Relaxed structures from a DFT study of gaseous HfClBr2; name: dibromochlorohafnium

They can include metastable forms and fragments. An ion may have rearranged or come apart. Learned potentials proposed many of the starting structures.

The neutral form of HfClBr2 (2 Br, 1 Cl and 1 Hf atoms, doublet), relaxed in ωB97X-D3(BJ):
4
pbc="F F F"
Hf 0.007 -0.031 0.003
Cl 0.537 -2.289 0.119
Br -2.24 0.662 -0.75
Br 1.696 1.657 0.629

The cation of HfClBr2 (2 Br, 1 Cl and 1 Hf atoms, charge +1, singlet), relaxed in ωB97X-D3(BJ):
4
pbc="F F F"
Hf -0.161 -0.061 0.502
Cl 0.544 -2.118 -0.094
Br -2.012 0.651 -0.841
Br 1.629 1.528 0.433

The anion of HfClBr2 (2 Br, 1 Cl and 1 Hf atoms, charge -1, singlet), relaxed in ωB97X-D3(BJ):
4
pbc="F F F"
Hf 0.004 -0.017 0.001
Cl 0.533 -2.329 0.118
Br -2.303 0.671 -0.776
Br 1.766 1.675 0.657
